Relaxed surfaces of LiNbO3 (R-3)

Miller indices refer to the conventional cell with roughly a = 5.2 Å, c = 14.4 Å. A slab's termination, or an adsorbate's site, needn't be the most stable one. Unless it was free, the lattice is the bulk crystal's, which may come from another functional.

A (0001) slab (6 Li, 6 Nb and 18 O atoms), relaxed in r2SCAN:
30
Lattice="5.209 0 0 -2.6045 4.5111 0 0 0 28.332" pbc="T T F"
Li 0 0 7.923
O 1.874 0.046 8.348
O 4.232 1.6 8.348
O 1.707 2.865 8.348
Nb 0 3.007 9.119
Nb 2.605 1.504 9.711
O 0.912 1.698 10.528
O -1.59 2.873 10.528
O 0.678 4.452 10.528
Li 0 0 11.48
Li 0 3.007 12.14
O 1.576 0.127 13.062
O 4.311 1.301 13.062
O 1.927 3.083 13.062
Nb 2.605 1.504 13.834
Nb 0 0 14.498
O 3.503 0.202 15.27
O 1.028 1.377 15.27
O 3.282 2.932 15.27
Li 0 3.007 16.192
Li 2.605 1.504 16.852
O -0.678 1.563 17.804
O 1.59 3.142 17.804
O -0.912 4.317 17.804
Nb 0 0 18.621
Nb 0 3.007 19.213
O 0.73 1.458 19.984
O -1.707 3.15 19.984
O 0.977 4.415 19.984
Li 2.605 1.504 20.409
